Relaxed structures: Hf3Be on amorphous ZrO2

The learned potential PET-MAD made the oxide and the electrode by melting and quenching. DFT then relaxed the atoms toward forces of 0.1 eV/Å.

A periodic stack of oxide and electrode (Be16Hf48O84Zr42), relaxed in r2SCAN:
190
Lattice="10.5 0 0 0 10.5 0 0 0 25.6405" pbc="T T T"
Zr 6.355 8.48 0.184
Zr 7.781 1.838 0.295
Zr 3.849 0.053 0.405
O 6.682 0.088 0.757
Zr 3.505 3.367 0.784
O 7.368 3.879 0.869
O 10.057 5.079 1.029
O 1.658 2.58 1.096
O 9.665 2.521 1.151
O 5.688 6.661 1.161
Zr 9.398 6.954 1.294
O 4.633 8.929 1.325
O 2.086 10.373 1.536
O 4.394 1.597 1.671
O 7.804 8.472 1.744
O 10.147 0.014 1.916
O 2.213 7.438 1.906
O 3.676 4.846 2.088
O 7.726 1.83 2.427
Zr 4.054 7.131 2.409
Zr 8.635 3.835 2.545
Zr 0.821 1.676 2.722
Zr 7.708 10.333 2.664
O 8.376 5.914 2.841
O 10.171 7.862 2.963
Zr 1.424 8.942 3.018
O 2.706 2.43 3.535
O 10.334 3.212 3.632
Zr 4.532 1.319 3.82
O 3.387 8.742 3.848
O 6.093 10.472 3.896
O 1.135 0.209 4.171
Zr 3.43 4.313 4.151
O 4.585 6.075 4.161
O 5.256 3.01 4.416
Zr 8.779 7.3 4.366
O 8.739 9.93 4.408
O 1.835 5.403 4.493
O 7.951 3.717 4.556
O 6.854 7.742 4.766
O 1.035 8.362 5.228
O 9.723 5.853 5.378
Zr 9.751 3.698 5.603
O 3.771 0.78 5.732
Zr 3.004 9.269 5.846
Zr 5.313 6.964 5.9
Zr 7.113 9.675 5.866
Zr 10.243 10.137 5.931
Zr 1.173 6.394 6.023
O 10.309 1.758 6.062
Zr 6.639 3.249 6.149
O 3.169 3.558 6.083
O 9.019 8.322 6.241
O 6.635 1.22 6.437
O 3.206 7.13 6.358
O 5.141 9.047 6.376
O 5.708 5.067 6.745
Zr 1.828 2.099 6.8
O 1.595 10.411 6.827
O 0.761 4.292 6.88
O 8.391 3.627 7.186
Hf 4.88 1.106 7.593
Hf 4.056 3.973 7.85
Hf 8.644 8.046 8.199
Hf 3.139 7.088 8.5
Hf 5.595 8.77 8.521
Hf 1.048 4.715 8.837
Hf 6.235 5.883 8.784
Hf 1.983 9.894 8.806
Hf 7.738 0.351 8.892
Hf 8.503 3.558 9.224
Be 0.066 1.277 9.269
Hf 2.667 2.177 9.72
Be 9.926 9.777 9.903
Hf 5.699 2.88 10.097
Be 8.703 6.016 10.198
Hf 0.587 7.475 10.162
Be 0.216 2.99 10.4
Be 5.026 7.258 10.568
Hf 3.607 5.088 10.677
Be 3.308 8.494 10.738
Hf 7.524 8.445 10.88
Hf 5.119 0.052 10.952
Hf 9.347 1.273 11.563
Be 9.038 4.057 11.744
Hf 1.608 10.379 11.663
Hf 6.673 5.24 12.015
Be 9.898 9.099 12.031
Hf 1.112 4.049 12.464
Hf 3.861 2.217 12.607
Hf 2.155 7.163 12.628
Hf 9.312 6.682 12.792
Hf 6.914 2.171 12.926
Hf 5.164 7.923 12.972
Be 5.36 0.287 13.595
Be 1.604 1.455 13.664
Hf 3.8 4.93 13.726
Hf 7.806 9.592 13.662
Hf 3.045 9.835 14.184
Hf 9.024 4.265 14.47
Hf 9.662 1.322 14.645
Hf 0.274 8.975 14.617
Be 1.921 3.179 14.759
Hf 1.05 5.817 15.107
Hf 6.31 3.947 15.239
Hf 6.798 6.843 15.247
Be 6.791 1.041 15.251
Hf 4.15 1.928 15.537
Be 9.312 7.019 15.48
Hf 3.724 7.101 15.579
Be 1.696 1.121 15.795
Hf 5.427 9.449 15.755
Be 3.009 4.35 16.281
Hf 0.342 3.239 16.788
Hf 8.167 9.238 16.77
Hf 8.163 2.173 17.093
Hf 8.346 5.298 17.38
Be 2.548 6.065 17.536
Hf 0.341 7.602 17.462
Hf 3.105 9.885 17.49
Hf 0.061 0.153 17.581
Hf 5.071 4.825 17.795
Hf 5.655 1.094 18.046
Hf 5.582 7.878 18.15
Hf 2.951 2.359 18.373
O 1.002 3 18.843
O 1.878 6.755 18.814
O 7.476 8.391 18.826
O 9.663 6.416 18.851
O 3.903 8.675 19.142
O 7.723 1.833 19.242
O 5.046 3.057 19.155
Zr 0.753 5.052 19.345
O 10.098 0.422 19.592
O 4.58 5.791 19.682
Zr 7.986 10.221 19.727
O 5.873 0.039 19.933
Zr 9.735 2.473 19.912
Zr 6.875 3.542 20.081
Zr 8.305 7.063 20.337
Zr 3.877 0.098 20.477
O 3.064 2.059 20.478
Zr 3.128 7.244 20.456
O 9.375 8.739 20.662
Zr 3.696 4.053 20.756
O 10.104 4.355 20.843
O 2.04 5.273 20.968
O 7.515 5.301 21.076
Zr 0.534 9.842 21.114
O 6.726 7.856 21.549
O 8.328 2.76 21.622
O 1.707 7.99 21.728
O 4.329 8.78 21.737
O 0.27 1.494 21.811
O 5.517 3.839 21.752
O 7.804 0.135 21.889
O 2.368 10.405 22.049
O 3.942 6.071 22.188
O 4.844 0.962 22.304
Zr 5.962 6.122 22.396
O 9.11 6.689 22.436
Zr 8.97 4.54 22.613
Zr 6.086 9.743 22.587
O 3.068 3.437 22.729
Zr 9.101 1.245 23.082
Zr 2.203 1.592 23.11
O 10.238 9.73 23.153
Zr 2.2 5.377 23.348
Zr 2.999 8.696 23.357
Zr 5.255 2.654 23.46
O 7.099 4.807 23.574
O 0.262 4.896 23.606
Zr 9.132 8.119 23.803
O 7.403 9.055 24.043
O 6.843 1.697 24.065
O 9.086 3.073 24.193
O 5.711 6.943 24.185
O 2.426 7.088 24.277
O 0.743 1.684 24.423
O 4.818 9.511 24.357
O 3.716 1.767 24.687
O 2.253 10.069 24.653
O 9.042 0.501 25.041
O 4.973 4.017 25.054
O 2.247 4.36 25.1
O 8.099 6.834 25.329
Zr 0.283 3.628 25.426
Zr 6.473 5.362 25.473
O 10.289 8.344 25.539
Zr 0.378 10.323 25.636

A periodic stack of oxide and electrode (Be16Hf48O84Zr42), relaxed in r2SCAN:
190
Lattice="10.5 0 0 0 10.5 0 0 0 25.3111" pbc="T T T"
Zr 5.945 6.448 0.006
Zr 7.829 9.541 0.011
Zr 7.615 2.737 0.131
Zr 1.766 5.84 0.107
O 0.227 1.189 0.41
O 3.993 6.86 0.545
O 5.679 1.905 0.683
Zr 1.756 2.511 0.707
O 8.038 0.888 0.924
O 6.099 4.527 0.897
O 1.813 7.873 1.061
O 7.586 6.802 1.281
O 6.238 9.078 1.28
O 0.089 6.092 1.526
O 3.112 1.369 1.734
Zr 4.632 3.428 1.758
O 2.32 4.384 1.809
O 8.991 9.229 1.802
Zr 5.008 0.159 1.91
Zr 8.807 5.231 1.935
O 8.572 3.137 2.019
Zr 9.62 0.905 2.221
Zr 3.514 7.89 2.479
Zr 0.167 8.01 2.477
O 0.795 2.203 2.697
Zr 7.303 8.152 2.923
O 5.409 7.173 3.013
O 0.623 10.069 2.967
O 5.133 1.939 3.152
O 3.646 9.741 3.343
O 9.092 7.272 3.497
Zr 2.193 0.718 3.605
O 4.498 4.424 3.588
O 7.421 4.982 3.596
O 6.495 9.916 3.582
Zr 1.531 4.152 3.746
O 10.071 4.519 3.689
O 1.781 7.581 3.692
O 8.66 1.257 3.948
O 2.634 2.564 4.427
Zr 8.524 3.316 4.419
Zr 5.769 5.765 4.474
Zr 4.669 2.783 5.083
Zr 6.904 0.494 5.175
O 6.779 2.517 5.177
O 2.18 5.291 5.223
O 6.906 7.347 5.353
O 1.7 0.21 5.621
O 4.691 0.848 5.595
O 4.207 6.785 5.66
O 9.926 2.595 5.828
Zr 2.119 7.485 5.802
O 5.445 4.519 6.127
O 8.634 10.149 6.084
O 8.267 4.702 6.311
Zr 10.359 0.661 6.42
O 0.196 6.971 6.433
Zr 8.64 6.782 6.548
O 6.251 9.785 6.718
Hf 3.555 5.124 6.947
Hf 5.432 8.01 6.884
O 3.395 8.874 6.913
Zr 3.268 0.533 7.111
O 3.479 2.895 7.053
Hf 9.5 3.475 7.645
Hf 6.672 4.743 7.958
Hf 7.861 9.836 8.061
Hf 0.937 5.937 8.196
Hf 1.856 3.023 8.596
Hf 2.765 8.395 8.921
Hf 4.718 2.886 9.022
Be 8.976 5.859 9.106
Hf 10.202 8.356 9.342
Hf 10.426 0.908 9.493
Hf 7.005 7.399 9.497
Hf 7.54 1.947 9.638
Hf 4.29 5.904 9.815
Hf 5.396 9.836 10.114
Hf 2.895 0.681 10.397
Hf 9.961 4.044 10.47
Hf 6.621 4.385 11.044
Hf 1.396 6.394 11.127
Hf 2.964 3.588 11.249
Be 5.331 1.884 11.266
Hf 8.201 9.904 11.344
Be 9.152 1.984 11.651
Be 0.943 1.927 11.811
Hf 3.515 8.151 11.867
Hf 0.712 9.386 11.953
Hf 9.037 6.616 12.125
Hf 6.259 7.886 12.575
Be 8.596 3.981 12.822
Hf 4.701 0.084 13.024
Be 4.967 3.158 13.052
Hf 7.165 1.908 13.259
Hf 3.472 5.421 13.37
Hf 0.518 4.343 13.494
Hf 9.921 0.796 13.751
Hf 6.527 5.082 13.946
Be 8.919 8.634 13.875
Hf 2.739 2.51 14.127
Hf 0.941 7.356 14.102
Be 7.299 10.027 14.396
Hf 2.129 10.281 14.665
Be 8.963 3.285 14.898
Be 7.095 7.908 14.889
Hf 3.978 7.962 14.905
Hf 8.922 6.035 15.382
Be 0.565 2.268 15.491
Be 4.616 4.104 15.467
Hf 5.399 1.502 15.584
Be 10.218 9.172 15.67
Be 5.929 9.394 15.962
Hf 2.046 5.296 16.143
Be 1.828 8.492 16.331
Hf 8.486 1.111 16.385
Hf 5.826 6.489 16.519
Hf 7.062 3.808 16.692
Hf 8.085 8.71 17.154
Hf 0.812 0.312 17.328
Hf 3.106 2.607 17.304
Hf 3.754 10.167 17.34
Hf 10.177 3.566 17.404
Hf 0.14 7.065 17.67
Be 8.358 5.744 17.915
O 8.301 2.538 18.011
Hf 3.135 7.248 18.225
O 7.9 0.052 18.298
O 3.092 4.977 18.313
Zr 6.208 1.533 18.485
O 5.178 6.723 18.532
Zr 5.167 4.659 18.963
O 4.345 2.684 19.082
O 4.828 0.072 19.326
O 7.59 8.268 19.302
O 0.226 10.466 19.278
O 8.925 5.773 19.396
O 1.316 6.868 19.395
Zr 5.477 8.607 19.38
O 10.271 3.475 19.583
Zr 1.47 4.738 19.652
Zr 8.151 3.642 19.862
Zr 8.832 9.949 20.078
O 3.507 8.032 20.24
Zr 1.474 8.961 20.316
O 6.65 5.137 20.441
Zr 0.585 1.673 20.52
Zr 3.913 1.526 20.743
O 8.889 1.577 20.656
O 2.262 2.989 20.734
O 2.333 0.312 20.804
O 6.355 2.468 20.794
Zr 7.948 6.846 20.789
O 9.71 8.181 20.836
O 4.143 5.179 21.048
O 5.976 7.744 21.335
O 7.32 10.124 21.463
O 10.493 10.3 21.805
O 0.737 4.865 21.877
Zr 3.573 6.847 22.03
O 1.704 7.754 22
O 8.194 3.927 22.083
Zr 5.8 4.233 22.159
O 4.755 0.477 22.372
Zr 7.603 1.557 22.357
O 0.477 2.358 22.46
O 4.095 2.958 22.463
O 8.858 6.571 22.601
Zr 2.136 3.663 22.842
Zr 5.893 9.258 22.793
Zr 10.396 8.094 22.926
Zr 9.666 4.798 23.299
O 4.175 8.233 23.37
O 5.698 5.662 23.491
O 6.354 2.794 23.631
O 2.777 5.609 23.567
Zr 0.326 0.705 23.715
O 6.828 0.229 23.929
O 8.874 1.939 23.891
O 1.423 9.457 24.04
O 2.271 1.654 24.071
O 9.402 9.455 24.078
Zr 4.551 1.697 24.176
O 0.304 6.563 24.208
O 6.792 8.078 24.216
O 0.925 4.026 24.657
Zr 3.076 8.886 24.969
O 8.637 4.571 25.116
O 4.334 10.399 25.13
O 3.638 3.323 25.221

A periodic stack of oxide and electrode (Be16Hf48O84Zr42), relaxed in r2SCAN:
190
Lattice="10.5 0 0 0 10.5 0 0 0 25.4858" pbc="T T T"
O 4.592 2.512 0
Zr 7.044 5.613 0.157
Zr 9.959 4.175 0.256
Zr 8.839 8.933 0.272
Zr 3.608 7.28 0.518
O 2.587 0.454 0.626
O 4.752 9.037 0.746
O 1.115 2.663 0.754
O 5.227 6.21 1
O 7.446 7.572 1.054
O 1.832 8.212 1.063
O 10.443 10.331 1.063
Zr 6.506 2.381 1.151
O 8.793 2.586 1.203
O 0.8 4.964 1.535
O 8.651 5.244 1.661
O 5.307 0.878 1.796
O 6.406 4.265 1.832
O 9.83 7.808 1.778
O 7.872 10.142 1.796
O 3.349 3.885 1.892
Zr 1.99 9.869 2.227
Zr 9.375 1.021 2.444
Zr 0.968 6.745 2.406
Zr 5.944 9.541 2.387
O 3.098 6.614 2.511
Zr 1.747 3.038 2.833
Zr 4.716 5.24 2.844
Zr 8.214 7.049 2.967
O 0.962 0.932 3.145
O 7.429 2.094 3.201
Zr 8.251 3.941 3.264
O 3.657 9.688 3.37
O 10.207 3.137 3.514
O 6.214 7.832 3.498
O 10.055 6.115 3.853
O 1.285 8.278 3.928
O 5.115 3.682 4.011
O 7.335 5.524 4.104
O 9.159 0.541 4.335
O 1.941 4.409 4.297
O 6.106 10.336 4.332
O 2.98 2.071 4.388
O 8.521 8.257 4.594
O 4.125 5.914 4.795
Zr 3.034 7.606 5.049
Zr 4.037 0.429 5.119
Zr 0.442 1.021 5.348
Zr 7.486 1.419 5.307
O 8.519 3.505 5.447
Zr 3.773 3.832 5.404
Zr 0.157 4.682 5.404
Zr 6.662 8.587 5.453
Zr 10.33 7.793 5.562
O 1.423 6.369 5.837
O 2.133 10.385 5.759
O 5.46 1.67 5.941
O 4.506 8.858 5.892
O 0.7 2.852 6.322
O 9.261 6.115 6.303
O 10.236 9.749 6.314
Zr 7.297 4.999 6.457
O 7.651 10.112 6.523
O 6.574 6.996 6.69
O 5.379 4.212 6.758
Be 9.131 0.069 7.108
O 2.821 4.694 7.332
Hf 9.217 2.71 7.575
Hf 1.397 9.741 7.692
Hf 5.755 2.264 7.925
Hf 1.852 6.588 7.916
Hf 4.132 8.537 7.952
Be 7.089 10.168 7.999
Hf 1.994 2.935 8.075
Hf 4.549 5.203 8.381
Hf 9.562 6.211 8.369
Hf 6.84 7.238 8.78
Hf 7.556 4.437 9.64
Hf 3.581 0.693 9.724
Be 4.409 3.106 9.839
Hf 0.481 1.056 9.915
Hf 9.244 9.012 9.931
Hf 7.964 1.479 10.008
Hf 0.033 3.895 10.106
Hf 6.127 9.665 10.264
Hf 1.876 8.767 10.379
Hf 4.34 7.261 10.636
Be 2.02 5.978 11.249
Hf 9.833 6.197 11.35
Hf 2.533 3.304 11.685
Hf 5.292 4.743 11.658
Hf 5.648 1.899 11.874
Hf 7.111 7.269 11.894
Be 2.012 0.485 12.049
Be 0.02 10.16 12.23
Be 9.407 8.391 12.439
Hf 7.794 10.443 12.622
Hf 7.94 4.156 12.723
Hf 4.321 9.655 12.689
Hf 10.226 2.178 12.916
Hf 1.431 8.104 13.137
Be 3.499 1.575 13.289
Hf 3.691 6.325 13.514
Hf 0.884 5.046 13.739
Be 6.172 5.704 13.914
Be 2.09 2.893 14.301
Hf 4.535 3.648 14.546
Hf 9.029 6.629 14.456
Hf 1.77 0.378 14.692
Hf 7.157 2.117 14.743
Hf 6.461 8.41 14.699
Hf 9.576 9.545 14.758
Be 3.708 8.517 15.048
Be 9.231 3.758 15.064
Hf 4.836 0.482 15.372
Be 9.495 1.513 15.466
Be 0.568 2.853 15.756
Be 2.095 4.477 15.954
Hf 1.16 7.502 16.049
Hf 7.02 5.115 16.262
Hf 3.958 5.967 16.623
Be 5.889 2.702 16.88
Hf 2.83 2.237 17.026
Hf 10.211 5.193 17.035
Hf 8.842 7.979 17.134
Hf 2.937 9.683 17.192
Hf 0.158 0.171 17.41
Hf 7.47 0.159 17.366
Hf 5.557 8.196 17.412
Hf 8.582 2.843 17.649
O 7.956 5.075 18.23
O 9.248 9.452 18.584
O 3.84 5.568 18.722
O 4.067 9.245 18.847
O 2.664 2.627 19.049
O 0.095 4.468 18.986
Zr 5.91 5.275 19.124
Zr 2.085 4.602 19.321
O 5.686 7.38 19.336
O 7.29 0.398 19.501
Zr 2.056 0.765 19.817
O 8.414 2.835 19.785
Zr 0.31 8.296 19.771
O 1.708 6.7 19.882
Zr 3.553 7.469 19.877
Zr 9.346 0.792 20.04
Zr 5.81 9.551 20.086
Zr 8.965 5.136 20.178
O 5.271 3.764 20.373
Zr 6.443 2.11 20.522
O 4.959 0.804 20.626
O 2.052 9.257 20.7
O 7.105 5.479 20.882
O 0.59 1.688 21.011
O 9.657 6.874 21.055
O 9.864 9.556 21.151
O 1.979 4.406 21.436
O 4.224 6.059 21.534
O 4.402 8.609 21.471
O 6.992 8.777 21.674
O 8.123 0.953 21.986
O 9.627 4.427 21.991
Zr 5.674 4.736 22.31
O 6.628 2.938 22.422
Zr 0.726 3.179 22.418
O 1.44 7.298 22.698
Zr 2.64 9.044 22.685
Zr 8.619 9.513 22.701
Zr 2.793 5.752 23.036
Zr 10.114 6.316 23.023
Zr 5.689 8.226 23.187
O 4.076 4.2 23.46
O 4.384 9.98 23.595
O 1.379 10.193 23.607
O 6.268 6.247 23.712
Zr 7.894 2.024 23.779
O 2.005 2.32 23.825
O 0.925 4.857 23.861
O 3.725 7.563 23.87
O 9.586 8.114 23.926
O 9.896 2.636 24.11
O 7.163 8.985 24.268
O 9.16 0.217 24.371
O 9.017 5.631 24.651
Zr 0.67 0.986 24.896
O 7.246 3.679 24.937
O 6.615 1.079 24.971
O 2.867 5.601 25.179
Zr 4.516 0.454 25.318
Zr 2.952 3.57 25.27
